Relaxed point defects in SiSe2 (Ibam)

Each is one defect in a periodic cell, named by the atoms that it adds and removes. Nearby atoms may have rearranged, and its site needn't be the most stable one. Unless it was free, the lattice is the bulk crystal's, which may come from another functional.

Cl in place of one Se atom (ClSe31Si16, charge -1), loosely relaxed in r2SCAN+rVV10:
48
Lattice="0 0 -11.6978 -11.9979 0 0 -5.999 9.5742 -5.8489" pbc="T T T"
Se -7.695 6.093 -14.683
Se -10.768 8.382 -14.71
Se -13.713 5.897 -14.461
Se -16.571 8.466 -14.364
Si -9.057 4.846 -13.325
Si -2.985 4.682 -13.004
Si -5.954 9.496 -12.954
Se -7.807 3.587 -11.872
Se -4.752 1.124 -11.815
Se -10.402 5.927 -11.82
Se -13.375 8.395 -11.816
Se -13.71 3.447 -11.555
Se -7.256 8.156 -11.61
Se -4.243 5.882 -11.534
Si -9.089 4.742 -10.367
Si -6.054 0 -10.322
Si -12.09 9.549 -10.334
Si -2.971 4.668 -10.083
Si -6.068 9.333 -10.09
Si -11.592 0.649 -9.897
Se -7.745 5.978 -8.992
Se -7.294 1.241 -8.866
Se -10.841 8.331 -8.87
Se -10.314 3.59 -8.82
Se -4.313 3.546 -8.621
Se -13.674 5.85 -8.622
Se -16.855 8.054 -8.637
Se -1.354 1.158 -8.331
Si -8.998 4.879 -7.458
Si -6.051 0.009 -7.4
Si -12.104 9.549 -7.406
Si -17.932 9.542 -7.269
Si -2.997 4.701 -7.148
Se -7.714 3.716 -5.965
Se -10.174 6.216 -6.023
Se -4.757 1.158 -5.906
Se -13.396 8.401 -5.906
Se -13.717 3.519 -5.671
Se -4.281 5.93 -5.702
Se -10.733 1.066 -5.518
Se -6.94 8.743 -5.475
Si -8.96 4.99 -4.535
Si -3.008 4.734 -4.237
Se -10.333 3.791 -3.188
Se -7.376 1.176 -3.031
Se -1.429 0.936 -2.845
Se -4.307 3.54 -2.783
Cl -10.448 1.359 -1.045

Cl in place of one Se atom (ClSe31Si16, atomic moments summing to 0.5 μB), relaxed in r2SCAN+rVV10:
48
Lattice="0 0 -11.6978 -11.9979 0 0 -5.999 9.5742 -5.8489" pbc="T T T"
Se -7.681 6 -14.805
Se -10.726 8.403 -14.726
Se -13.741 5.945 -14.451
Se -16.643 8.448 -14.42
Si -9.012 4.828 -13.364
Si -2.991 4.71 -12.989
Si -17.946 9.537 -12.914
Cl -10.555 1.363 -12.265
Se -7.755 3.592 -11.906
Se -10.283 6.025 -11.888
Se -4.755 1.175 -11.815
Se -13.323 8.371 -11.818
Se -13.681 3.52 -11.534
Se -4.282 5.879 -11.515
Se -7.218 8.237 -11.541
Si -9.019 4.796 -10.433
Si -6.034 0.008 -10.331
Si -12.059 9.555 -10.334
Si -2.98 4.697 -10.062
Si -5.986 9.45 -10.065
Si -11.977 0.234 -9.87
Se -10.327 3.625 -8.97
Se -7.698 5.947 -8.97
Se -7.302 1.216 -8.869
Se -10.777 8.364 -8.871
Se -4.281 3.517 -8.607
Se -13.711 5.904 -8.599
Se -16.755 8.226 -8.577
Se -1.39 1.184 -8.336
Si -9.02 4.805 -7.511
Si -6.024 0.007 -7.407
Si -12.067 9.558 -7.41
Si -3.001 4.711 -7.136
Se -10.237 6.092 -6.066
Se -7.763 3.602 -6.036
Se -4.746 1.178 -5.917
Se -13.349 8.388 -5.919
Se -13.697 3.552 -5.658
Se -4.313 5.897 -5.686
Se -10.666 1.123 -5.586
Se -7.161 8.638 -5.61
Si -9.002 4.864 -4.587
Si -3.012 4.735 -4.214
Se -10.336 3.711 -3.149
Se -7.366 1.161 -3.029
Se -1.331 1.096 -2.829
Se -4.286 3.525 -2.755
Si -11.939 0.047 -1.385

Cl in place of one Se atom (ClSe63Si32, charge +1), relaxed in r2SCAN+rVV10:
96
Lattice="0 9.5742 -11.6978 0 9.5742 11.6978 11.9979 9.5742 0" pbc="T T T"
Si 11.852 19.013 -10.102
Se 1.326 8.402 -8.783
Se 1.696 13.166 -8.795
Se 10.321 15.516 -8.772
Se 10.698 20.34 -8.736
Si 3.024 14.354 -7.36
Si 9.022 14.354 -7.294
Si 0.049 9.593 -7.25
Se 7.337 10.759 -5.918
Se 4.319 13.171 -5.897
Se 1.736 15.553 -5.901
Se 4.744 17.944 -5.931
Se 1.339 10.776 -5.82
Se 10.33 13.19 -5.825
Se 7.747 15.569 -5.843
Se 10.762 17.958 -5.832
Si 6.044 9.577 -4.455
Si 6.025 19.136 -4.464
Si 3.024 14.361 -4.438
Si 9.034 14.387 -4.371
Si 0.042 9.578 -4.341
Se 7.317 8.375 -2.985
Se 4.757 10.776 -2.999
Se 1.743 13.166 -2.973
Se 4.293 15.57 -2.973
Se 7.295 17.956 -2.978
Se 4.724 20.342 -3.021
Se 4.31 5.954 -2.943
Se 1.328 8.396 -2.881
Se 7.747 13.182 -2.915
Se 10.316 15.576 -2.899
Se 10.73 20.328 -2.897
Se 7.727 22.732 -2.935
Si 2.982 4.769 -1.513
Si 6.029 9.577 -1.531
Si 3.025 14.36 -1.511
Si 5.999 19.163 -1.537
Si 0.022 9.578 -1.415
Si 9.021 14.381 -1.448
Si 9.006 23.897 -1.449
Se 4.187 3.485 -0.057
Se 4.735 8.388 -0.076
Se 7.315 10.769 -0.064
Se 4.317 13.177 -0.05
Se 4.692 17.992 -0.068
Se 7.287 20.353 -0.075
Se 1.717 5.977 -0.045
Se 1.307 10.772 0.046
Se 10.317 13.199 0.022
Se 1.717 15.53 -0.047
Se 7.726 15.559 0.014
Se 10.295 22.708 0.013
Se 7.712 25.085 0.013
Se 10.637 27.465 0.047
Cl 1.044 1.031 0.057
Se 10.729 17.971 0.053
Si 2.978 4.752 1.411
Si 6.025 9.568 1.39
Si 3.029 14.357 1.418
Si 6.005 19.166 1.393
Si 0.024 9.584 1.516
Si 9.02 14.388 1.488
Si 9.011 23.901 1.473
Se 4.303 5.937 2.845
Se 7.307 8.362 2.848
Se 7.306 17.966 2.837
Se 4.752 10.768 2.855
Se 1.754 13.168 2.891
Se 7.749 13.178 2.944
Se 4.305 15.577 2.865
Se 10.309 15.58 2.944
Se 4.734 20.351 2.876
Se 1.324 8.395 2.98
Se 10.736 20.336 3
Se 7.728 22.732 2.953
Si 6.034 9.567 4.313
Si 3.042 14.374 4.34
Si 6.037 19.15 4.32
Si 0.043 9.579 4.443
Si 9.033 14.379 4.406
Se 7.324 10.75 5.78
Se 4.329 13.181 5.8
Se 1.76 15.57 5.802
Se 4.756 17.955 5.784
Se 1.346 10.783 5.913
Se 10.324 13.185 5.863
Se 7.753 15.573 5.867
Se 10.764 17.972 5.944
Si 3.037 14.365 7.261
Si 9.022 14.361 7.323
Si 0.056 9.613 7.354
Se 1.703 13.185 8.693
Se 10.315 15.522 8.809
Se 10.712 20.36 8.847
Se 1.332 8.417 8.884
Si 11.859 19.022 10.209
